Relaxed structures: CoPtGe2

One point defect at a time was put into CoPtGe2: Ge vacancy (6-fold site); Co-on-Pt antisite. The perfect cell has 32 atoms. Its lattice was held, and the atoms relaxed.

CoPtGe2 (P21/m), relaxed in r2SCAN:
{"group": "P2_1/m", "cell": {"a": 5.36, "b": 3.561, "c": 6.115, "beta": 90.39}, "sites": [["Co", "2e", 0.0027, 0.75, 0.2978], ["Ge", "2e", 0.1687, 0.75, 0.9158], ["Ge", "2e", 0.2815, 0.25, 0.4191], ["Pt", "2e", 0.4994, 0.25, 0.7944]]}

CoPtGe2 (P21/m), relaxed in PBEsol:
{"group": "P2_1/m", "cell": {"a": 5.346, "b": 3.554, "c": 6.06, "beta": 90.4}, "sites": [["Co", "2e", 0.0049, 0.75, 0.2996], ["Ge", "2e", 0.1676, 0.75, 0.9129], ["Ge", "2e", 0.2828, 0.25, 0.418], ["Pt", "2e", 0.4977, 0.25, 0.798]]}

A neutral Ge vacancy (6-fold site) in CoPtGe2 (P21/m), 32-atom cell, relaxed in r2SCAN:
31
Lattice="-5.3141 0 -6.1181 5.4065 0 -6.111 5.3603 -7.1221 0.0036" pbc="T T T"
Ge 4.533 -6.214 -11.737
Pt 2.783 -4.451 -10.957
Co 0.092 -0.871 -10.421
Ge 1.521 -2.698 -9.672
Ge 6.971 -6.189 -9.645
Ge 3.952 -4.451 -8.673
Ge -1.446 -0.931 -8.647
Co 5.406 -6.26 -7.913
Co 0.065 -2.58 -7.856
Co 5.406 -2.643 -7.913
Pt 2.735 -6.221 -7.398
Pt 8.092 -6.148 -7.409
Pt 2.735 -2.682 -7.398
Ge 0.915 -4.451 -6.685
Ge 6.323 -4.451 -6.638
Ge 1.022 -0.851 -6.622
Ge 4.468 -6.241 -5.589
Ge -0.873 -2.689 -5.626
Ge 4.468 -2.662 -5.589
Pt 2.701 -4.451 -4.854
Pt -2.638 -0.899 -4.805
Pt 2.722 -0.882 -4.801
Co 5.381 -4.451 -4.411
Co 0.053 -4.451 -4.327
Co 0.046 -0.909 -4.306
Ge 6.835 -6.205 -3.554
Ge 1.564 -2.713 -3.534
Ge -1.492 -0.849 -2.532
Co 5.379 -6.323 -1.738
Pt 2.685 -2.754 -1.298
Ge 0.976 -0.929 -0.508

A neutral Ge vacancy (6-fold site) in CoPtGe2 (P21/m), 32-atom cell, relaxed in PBEsol:
31
Lattice="-5.2996 0 -6.0636 5.3917 0 -6.0564 5.3457 -7.108 0.0036" pbc="T T T"
Ge 4.531 -6.207 -11.621
Pt 2.787 -4.443 -10.884
Co 0.104 -0.868 -10.314
Ge 6.953 -6.182 -9.569
Ge 1.529 -2.693 -9.589
Ge 3.93 -4.443 -8.592
Ge -1.452 -0.929 -8.563
Co 5.377 -6.245 -7.853
Co 5.377 -2.64 -7.853
Co 0.049 -2.587 -7.804
Pt 2.718 -6.209 -7.306
Pt 8.065 -6.116 -7.333
Pt 2.718 -2.676 -7.306
Ge 0.913 -4.443 -6.638
Ge 6.287 -4.443 -6.582
Ge 1.014 -0.848 -6.586
Ge -0.861 -2.678 -5.565
Ge 4.463 -6.229 -5.516
Ge 4.463 -2.657 -5.516
Pt 2.706 -4.443 -4.823
Pt -2.62 -0.904 -4.791
Pt 2.726 -0.873 -4.787
Co 0.065 -4.443 -4.279
Co 5.37 -4.443 -4.329
Co 0.058 -0.909 -4.254
Ge 6.829 -6.192 -3.526
Ge 1.561 -2.703 -3.512
Ge -1.498 -0.848 -2.503
Co 5.349 -6.298 -1.741
Pt 2.674 -2.769 -1.276
Ge 0.968 -0.929 -0.525

A neutral Co-on-Pt antisite in CoPtGe2 (P21/m), 32-atom cell, relaxed in r2SCAN:
32
Lattice="-5.3141 0 -6.1181 5.4065 0 -6.111 5.3603 -7.1221 0.0036" pbc="T T T"
Ge 4.539 -6.228 -11.721
Pt 2.766 -4.451 -10.956
Co 0.09 -0.885 -10.434
Ge 1.578 -2.66 -9.655
Ge 3.914 -4.451 -8.673
Ge -1.408 -0.888 -8.667
Co 5.421 -6.209 -7.946
Co 0.045 -2.736 -7.915
Co 5.421 -2.694 -7.946
Pt 2.734 -6.228 -7.355
Pt 8.094 -6.24 -7.376
Pt 2.734 -2.674 -7.355
Ge 6.317 -4.451 -6.611
Ge 0.935 -0.883 -6.639
Ge 1.037 -4.451 -6.533
Ge 4.449 -6.19 -5.562
Ge -0.868 -2.674 -5.61
Ge 4.449 -2.713 -5.562
Co 2.721 -4.451 -4.842
Pt -2.65 -0.872 -4.847
Pt 2.711 -0.908 -4.844
Co 0.054 -4.451 -4.304
Co 5.397 -4.451 -4.299
Co 0.044 -0.895 -4.32
Ge 1.579 -6.146 -3.595
Ge 1.579 -2.757 -3.595
Ge 6.892 -6.242 -3.537
Ge 3.782 -4.451 -2.662
Ge -1.454 -0.892 -2.552
Co 5.359 -6.167 -1.797
Pt 2.687 -2.662 -1.265
Ge 0.889 -0.898 -0.525

A neutral Co-on-Pt antisite in CoPtGe2 (P21/m), 32-atom cell, relaxed in PBEsol:
32
Lattice="-5.2996 0 -6.0636 5.3917 0 -6.0564 5.3457 -7.108 0.0036" pbc="T T T"
Ge 4.531 -6.214 -11.6
Pt 2.769 -4.443 -10.88
Co 0.103 -0.883 -10.334
Ge 1.579 -2.655 -9.575
Ge 3.892 -4.443 -8.585
Ge -1.406 -0.89 -8.584
Co 5.395 -6.192 -7.888
Co 0.033 -2.741 -7.853
Co 5.395 -2.693 -7.888
Pt 2.717 -6.222 -7.269
Pt 8.06 -6.229 -7.291
Pt 2.717 -2.663 -7.269
Ge 6.295 -4.443 -6.566
Ge 0.923 -0.88 -6.6
Ge 1.037 -4.443 -6.481
Ge 4.436 -6.172 -5.49
Ge -0.861 -2.671 -5.544
Ge 4.436 -2.713 -5.49
Co 2.731 -4.443 -4.819
Pt -2.632 -0.875 -4.829
Pt 2.714 -0.902 -4.825
Co 0.057 -0.894 -4.274
Co 0.063 -4.443 -4.25
Co 5.4 -4.443 -4.244
Ge 1.579 -6.138 -3.574
Ge 1.579 -2.747 -3.574
Ge 6.879 -6.231 -3.511
Ge 3.768 -4.443 -2.63
Ge -1.452 -0.887 -2.524
Co 5.333 -6.144 -1.79
Pt 2.668 -2.656 -1.235
Ge 0.877 -0.897 -0.54
